Relaxed structures: Cmc21 Si2N2O(110) on P63mc BeO(0001)A

2 cells of Si2N2O(110) on 8 of BeO(0001)A, with [1-10] along [11-20]; the film is strained by +3.1% and −4.0% in the plane and −0.5% along its normal. The learned potential PET-MAD placed the film on the substrate, for up to three pairs of terminations. DFT then relaxed up to 6 Å on each side of the interface, with the rest of the substrate held and the rest of the film rigid, and the same atoms of each slab alone.

The interface (72 Be, 32 N, 88 O and 32 Si atoms), relaxed in r2SCAN+rVV10:
224
Lattice="5.3774 0 0 0 9.3139 0 0 0 51.2" pbc="T T F"
Be 4.034 2.332 6.827
Be 1.345 6.989 6.827
O 4.033 0.873 7.393
O 2.77 3.061 7.393
O 5.297 3.062 7.393
O 1.344 5.53 7.393
O 0.081 7.718 7.393
O 2.608 7.719 7.393
O 1.344 0.78 7.549
O 4.033 5.437 7.549
Be 1.344 3.884 7.783
Be 4.033 8.541 7.783
Be 0.093 1.503 8.046
Be 2.596 1.503 8.044
Be 4.033 3.991 8.044
Be 2.781 6.16 8.046
Be 5.285 6.16 8.044
Be 1.344 8.648 8.044
O 1.343 3.883 9.533
O 4.032 8.54 9.533
O 2.688 1.554 9.657
O 5.376 1.554 9.658
O 4.032 3.882 9.656
O 2.687 6.211 9.658
O 5.376 6.211 9.657
O 1.343 8.539 9.656
Be 1.344 0.777 10.19
Be 4.032 0.769 10.155
Be 0.006 3.111 10.156
Be 2.68 3.111 10.156
Be 1.343 5.426 10.155
Be 4.032 5.434 10.19
Be 2.695 7.768 10.156
Be 5.369 7.768 10.156
O 1.344 0.776 11.806
O 4.033 0.776 11.806
O 0 3.105 11.806
O 2.689 3.105 11.806
O 1.344 5.433 11.806
O 4.033 5.433 11.806
O 0 7.762 11.806
O 2.689 7.762 11.806
Be 0 1.552 12.339
Be 2.689 1.552 12.339
Be 1.344 3.881 12.339
Be 4.033 3.881 12.339
Be 0 6.209 12.339
Be 2.689 6.209 12.339
Be 1.344 8.538 12.339
Be 4.033 8.538 12.339
O 0 1.552 13.989
O 2.689 1.552 13.989
O 1.344 3.881 13.989
O 4.033 3.881 13.989
O 0 6.209 13.989
O 2.689 6.209 13.989
O 1.344 8.538 13.989
O 4.033 8.538 13.989
Be 1.344 0.776 14.523
Be 4.033 0.776 14.523
Be 0 3.105 14.523
Be 2.689 3.105 14.523
Be 1.344 5.433 14.523
Be 4.033 5.433 14.523
Be 0 7.762 14.523
Be 2.689 7.762 14.523
O 1.344 0.776 16.173
O 4.033 0.776 16.173
O 0 3.105 16.173
O 2.689 3.105 16.173
O 1.344 5.433 16.173
O 4.033 5.433 16.173
O 0 7.762 16.173
O 2.689 7.762 16.173
Be 0 1.552 16.706
Be 2.689 1.552 16.706
Be 1.344 3.881 16.706
Be 4.033 3.881 16.706
Be 0 6.209 16.706
Be 2.689 6.209 16.706
Be 1.344 8.538 16.706
Be 4.033 8.538 16.706
O 0 1.552 18.356
O 2.689 1.552 18.356
O 1.344 3.881 18.356
O 4.033 3.881 18.356
O 0 6.209 18.356
O 2.689 6.209 18.356
O 1.344 8.538 18.356
O 4.033 8.538 18.356
Be 1.344 0.776 18.889
Be 4.033 0.776 18.889
Be 0 3.105 18.889
Be 2.689 3.105 18.889
Be 1.344 5.433 18.889
Be 4.033 5.433 18.889
Be 0 7.762 18.889
Be 2.689 7.762 18.889
O 1.344 0.776 20.539
O 4.033 0.776 20.539
O 0 3.105 20.539
O 2.689 3.105 20.539
O 1.344 5.433 20.539
O 4.033 5.433 20.539
O 0 7.762 20.539
O 2.689 7.762 20.539
Be 0 1.552 21.072
Be 2.689 1.552 21.072
Be 1.344 3.881 21.072
Be 4.033 3.881 21.072
Be 0 6.209 21.072
Be 2.689 6.209 21.072
Be 1.344 8.538 21.072
Be 4.033 8.538 21.072
O 2.693 1.546 22.705
O 0.02 1.565 22.714
O 1.327 3.877 22.706
O 4.049 3.877 22.731
O 2.692 6.202 22.699
O 5.353 6.222 22.709
O 1.326 8.529 22.716
O 4.049 8.542 22.722
Be 0.009 3.099 23.027
Be 5.365 7.755 23.013
Be 1.356 0.784 23.29
Be 2.663 3.101 23.319
Be 1.324 5.438 23.312
Be 4.024 5.442 23.319
Be 2.709 7.753 23.308
Be 4.057 0.793 23.356
O 1.316 5.518 24.837
O 1.422 0.734 24.89
O 4.068 0.91 24.901
O 2.675 3.057 24.878
O 3.947 5.416 24.939
O 2.66 7.704 24.868
Be 2.724 1.571 25.187
Be 2.619 6.22 25.177
Be 1.57 8.569 25.389
Be 3.741 3.938 25.455
Be 5.27 0.589 25.834
Be 0.177 5.201 25.827
O 5.188 3.583 25.903
O 0.151 8.251 25.908
N 0.157 1.266 27.304
N 0.2 5.924 27.29
Si 5.193 2.887 27.407
Si 5.228 7.547 27.382
O 3.618 3.254 27.803
O 3.67 7.901 27.79
N 0.968 3.601 28.459
N 0.995 8.254 28.47
Si 0.736 0.606 28.759
Si 0.746 5.274 28.755
Si 2.472 2.931 28.95
Si 2.512 7.587 28.933
N 2.276 1.267 29.241
N 2.294 5.922 29.231
O 4.974 0.872 29.909
O 4.98 5.531 29.904
Si 3.432 0.6 30.359
N 3.034 3.603 30.422
Si 3.438 5.257 30.357
N 3.047 8.257 30.418
N 3.209 1.276 31.918
N 3.212 5.933 31.917
Si 2.825 2.928 31.987
Si 2.826 7.585 31.983
O 1.302 3.201 32.493
O 1.302 7.858 32.493
N 3.981 3.607 33.079
N 3.981 8.264 33.079
Si 3.745 0.604 33.408
Si 3.745 5.261 33.408
Si 0.11 2.929 33.573
Si 0.11 7.586 33.573
N 5.251 1.277 33.902
N 5.251 5.934 33.902
O 2.557 0.877 34.495
O 2.557 5.534 34.495
Si 1.03 0.602 34.999
Si 1.03 5.259 34.999
N 0.628 3.61 35.066
N 0.628 8.267 35.066
N 0.821 1.281 36.558
Si 0.427 2.931 36.625
N 0.821 5.938 36.558
Si 0.427 7.588 36.625
O 4.278 3.201 37.137
O 4.278 7.858 37.137
N 1.58 3.607 37.724
N 1.58 8.264 37.724
Si 1.343 0.604 38.052
Si 1.343 5.261 38.052
Si 3.087 2.929 38.218
Si 3.087 7.586 38.218
N 2.85 1.277 38.547
N 2.85 5.934 38.547
O 0.156 0.877 39.139
O 0.156 5.534 39.139
Si 4.008 0.598 39.638
Si 4.008 5.255 39.638
N 3.625 3.604 39.705
N 3.625 8.261 39.705
N 3.796 1.274 41.199
N 3.796 5.931 41.199
Si 3.403 2.93 41.266
Si 3.403 7.587 41.266
O 1.86 3.208 41.721
O 1.86 7.865 41.721
N 4.561 3.597 42.376
N 4.561 8.254 42.376
Si 4.363 0.601 42.672
Si 4.363 5.258 42.672
Si 0.722 2.959 42.912
Si 0.722 7.616 42.912
N 0.496 1.281 43.13
N 0.496 5.938 43.13
O 3.195 0.987 43.786
O 3.195 5.644 43.786
Si 1.705 0.41 43.907
Si 1.705 5.067 43.907
N 1.31 3.579 44.354
N 1.31 8.236 44.354

The strained slab of Cmc21 Si2N2O(110) alone (32 N, 16 O and 32 Si atoms), relaxed in r2SCAN+rVV10:
80
Lattice="5.3774 0 0 0 9.3139 0 0 0 30.24" pbc="T T F"
N 0.138 1.246 6.582
N 0.138 5.903 6.582
Si 5.129 2.74 7.008
Si 5.129 7.397 7.008
O 3.639 3.314 7.135
O 3.639 7.971 7.135
N 0.969 3.605 7.78
N 0.969 8.262 7.78
Si 0.736 0.625 8.016
Si 0.736 5.282 8.016
Si 2.476 2.924 8.252
Si 2.476 7.581 8.252
N 2.282 1.263 8.543
N 2.282 5.92 8.543
O 4.984 0.851 9.218
O 4.984 5.508 9.218
Si 3.434 0.594 9.662
N 3.03 3.595 9.728
Si 3.434 5.25 9.662
N 3.03 8.252 9.728
N 3.211 1.267 11.224
N 3.211 5.924 11.224
Si 2.823 2.917 11.294
Si 2.823 7.574 11.294
O 1.3 3.192 11.8
O 1.3 7.849 11.8
N 3.979 3.597 12.386
N 3.979 8.254 12.386
Si 3.743 0.595 12.715
Si 3.743 5.252 12.715
Si 0.108 2.92 12.88
Si 0.108 7.576 12.88
N 5.249 1.267 13.209
N 5.249 5.924 13.209
O 2.555 0.868 13.802
O 2.555 5.525 13.802
Si 1.028 0.592 14.306
Si 1.028 5.249 14.306
N 0.626 3.601 14.373
N 0.626 8.258 14.373
N 0.819 1.272 15.865
Si 0.425 2.922 15.932
N 0.819 5.929 15.865
Si 0.425 7.579 15.932
O 4.276 3.192 16.444
O 4.276 7.849 16.444
N 1.578 3.597 17.03
N 1.578 8.254 17.03
Si 1.341 0.595 17.359
Si 1.341 5.252 17.359
Si 3.084 2.92 17.525
Si 3.084 7.576 17.525
N 2.848 1.267 17.854
N 2.848 5.924 17.854
O 0.154 0.868 18.446
O 0.154 5.525 18.446
Si 4.006 0.588 18.945
Si 4.006 5.245 18.945
N 3.623 3.595 19.012
N 3.623 8.252 19.012
N 3.794 1.264 20.506
N 3.794 5.921 20.506
Si 3.401 2.921 20.573
Si 3.401 7.578 20.573
O 1.858 3.198 21.028
O 1.858 7.855 21.028
N 4.559 3.587 21.683
N 4.559 8.244 21.683
Si 4.361 0.591 21.979
Si 4.361 5.248 21.979
Si 0.72 2.95 22.219
Si 0.72 7.606 22.219
N 0.494 1.272 22.437
N 0.494 5.929 22.437
O 3.193 0.977 23.093
O 3.193 5.634 23.093
Si 1.703 0.401 23.214
Si 1.703 5.058 23.214
N 1.308 3.569 23.661
N 1.308 8.226 23.661

The interface (72 Be, 32 N, 88 O and 32 Si atoms), relaxed in r2SCAN+rVV10:
224
Lattice="5.3774 0 0 0 9.3139 0 0 0 50.4" pbc="T T F"
O 1.344 0.777 6.548
O 2.69 3.108 6.547
O 5.375 3.108 6.548
O 4.032 5.434 6.548
O 0.001 7.765 6.547
O 2.686 7.765 6.548
Be 4.032 3.884 6.951
Be 1.343 8.541 6.951
Be 0.241 1.694 7.067
Be 2.448 1.693 7.065
Be 1.343 3.609 7.063
Be 2.929 6.351 7.067
Be 5.137 6.35 7.065
Be 4.032 8.266 7.063
O 2.703 1.545 8.643
O 5.363 1.545 8.644
O 1.344 3.898 8.642
O 0.014 6.202 8.643
O 2.674 6.202 8.644
O 4.033 8.555 8.642
O 4.032 3.882 8.693
O 1.344 8.539 8.693
Be 1.344 0.745 9.201
Be 4.033 0.777 9.198
Be 2.716 3.122 9.201
Be 5.35 3.122 9.201
Be 1.345 5.434 9.198
Be 4.033 5.402 9.201
Be 0.028 7.779 9.201
Be 2.661 7.779 9.201
O 1.344 0.776 10.836
O 4.033 0.776 10.836
O 0 3.105 10.836
O 2.689 3.105 10.836
O 1.344 5.433 10.836
O 4.033 5.433 10.836
O 0 7.762 10.836
O 2.689 7.762 10.836
Be 0 1.552 11.369
Be 2.689 1.552 11.369
Be 1.344 3.881 11.369
Be 4.033 3.881 11.369
Be 0 6.209 11.369
Be 2.689 6.209 11.369
Be 1.344 8.538 11.369
Be 4.033 8.538 11.369
O 0 1.552 13.019
O 2.689 1.552 13.019
O 1.344 3.881 13.019
O 4.033 3.881 13.019
O 0 6.209 13.019
O 2.689 6.209 13.019
O 1.344 8.538 13.019
O 4.033 8.538 13.019
Be 1.344 0.776 13.552
Be 4.033 0.776 13.552
Be 0 3.105 13.552
Be 2.689 3.105 13.552
Be 1.344 5.433 13.552
Be 4.033 5.433 13.552
Be 0 7.762 13.552
Be 2.689 7.762 13.552
O 1.344 0.776 15.202
O 4.033 0.776 15.202
O 0 3.105 15.202
O 2.689 3.105 15.202
O 1.344 5.433 15.202
O 4.033 5.433 15.202
O 0 7.762 15.202
O 2.689 7.762 15.202
Be 0 1.552 15.735
Be 2.689 1.552 15.735
Be 1.344 3.881 15.735
Be 4.033 3.881 15.735
Be 0 6.209 15.735
Be 2.689 6.209 15.735
Be 1.344 8.538 15.735
Be 4.033 8.538 15.735
O 0 1.552 17.385
O 2.689 1.552 17.385
O 1.344 3.881 17.385
O 4.033 3.881 17.385
O 0 6.209 17.385
O 2.689 6.209 17.385
O 1.344 8.538 17.385
O 4.033 8.538 17.385
Be 1.344 0.776 17.918
Be 4.033 0.776 17.918
Be 0 3.105 17.918
Be 2.689 3.105 17.918
Be 1.344 5.433 17.918
Be 4.033 5.433 17.918
Be 0 7.762 17.918
Be 2.689 7.762 17.918
O 1.344 0.776 19.568
O 4.033 0.776 19.568
O 0 3.105 19.568
O 2.689 3.105 19.568
O 1.344 5.433 19.568
O 4.033 5.433 19.568
O 0 7.762 19.568
O 2.689 7.762 19.568
Be 0 1.552 20.101
Be 2.689 1.552 20.101
Be 1.344 3.881 20.101
Be 4.033 3.881 20.101
Be 0 6.209 20.101
Be 2.689 6.209 20.101
Be 1.344 8.538 20.101
Be 4.033 8.538 20.101
O 0.02 1.567 21.734
O 2.669 1.566 21.735
O 4.034 3.847 21.708
O 0.02 6.224 21.734
O 2.669 6.223 21.735
O 4.034 8.504 21.708
O 1.341 3.9 21.803
O 1.341 8.556 21.803
Be 4.034 0.742 22.21
Be 4.034 5.399 22.21
Be 1.344 0.81 22.295
Be 2.72 3.117 22.325
Be 5.344 3.11 22.326
Be 1.344 5.467 22.295
Be 2.72 7.774 22.325
Be 5.344 7.767 22.326
O 4.037 0.731 23.718
O 4.037 5.388 23.718
O 0.022 3.09 24.017
O 2.673 3.113 23.993
O 0.022 7.747 24.017
O 2.673 7.77 23.993
O 1.344 0.788 24.092
O 1.344 5.445 24.092
Be 1.349 3.877 24.21
Be 1.349 8.534 24.21
Be 2.852 1.536 24.365
Be 5.214 1.501 24.388
Be 2.852 6.193 24.365
Be 5.215 6.158 24.388
Be 4.103 3.458 25.125
Be 4.103 8.115 25.125
O 3.981 1.908 25.604
O 3.981 6.565 25.604
N 4.281 4.188 26.673
N 4.281 8.845 26.673
Si 3.827 1.109 27.007
Si 3.827 5.766 27.007
O 2.258 1.419 27.367
O 2.258 6.076 27.367
N 4.965 1.824 28.067
N 4.965 6.481 28.066
Si 4.745 3.507 28.196
Si 4.745 8.164 28.196
Si 1.103 1.151 28.501
Si 1.103 5.808 28.501
N 0.867 4.151 28.785
N 0.867 8.808 28.785
O 3.544 3.831 29.273
O 3.544 8.487 29.273
Si 2.06 3.492 29.857
Si 2.06 8.149 29.857
N 1.709 1.832 29.951
N 1.709 6.489 29.951
N 1.908 4.162 31.434
N 1.908 8.818 31.434
Si 1.515 1.155 31.51
Si 1.515 5.812 31.51
O 5.367 1.428 32.015
O 5.367 6.085 32.015
N 2.668 1.833 32.601
N 2.668 6.49 32.601
Si 2.432 3.488 32.93
Si 2.432 8.145 32.93
Si 4.175 1.156 33.096
Si 4.175 5.813 33.096
N 3.938 4.16 33.425
N 3.938 8.817 33.425
O 1.245 3.761 34.017
O 1.245 8.418 34.017
Si 5.094 3.485 34.522
Si 5.094 8.142 34.522
N 4.693 1.837 34.589
N 4.693 6.494 34.589
Si 4.491 1.158 36.148
N 4.886 4.165 36.081
Si 4.491 5.815 36.148
N 4.886 8.822 36.081
O 2.966 1.428 36.66
O 2.966 6.085 36.66
N 0.267 1.833 37.246
N 0.267 6.49 37.246
Si 0.031 3.488 37.575
Si 0.031 8.145 37.575
Si 1.774 1.156 37.74
Si 1.774 5.813 37.74
N 1.537 4.16 38.07
N 1.537 8.817 38.07
O 4.221 3.761 38.662
O 4.221 8.418 38.662
N 2.312 1.831 39.228
Si 2.695 3.482 39.16
N 2.312 6.488 39.228
Si 2.695 8.139 39.16
N 2.484 4.158 40.722
N 2.484 8.815 40.722
Si 2.09 1.157 40.789
Si 2.09 5.814 40.789
O 0.547 1.435 41.244
O 0.547 6.091 41.244
N 3.248 1.824 41.899
N 3.248 6.481 41.899
Si 3.05 3.485 42.194
Si 3.05 8.142 42.194
Si 4.786 1.186 42.435
Si 4.786 5.843 42.435
N 4.561 4.165 42.652
N 4.561 8.822 42.652
O 1.882 3.87 43.309
O 1.882 8.527 43.309
Si 0.392 3.294 43.43
Si 0.392 7.951 43.43
N 5.375 1.805 43.877
N 5.375 6.462 43.877
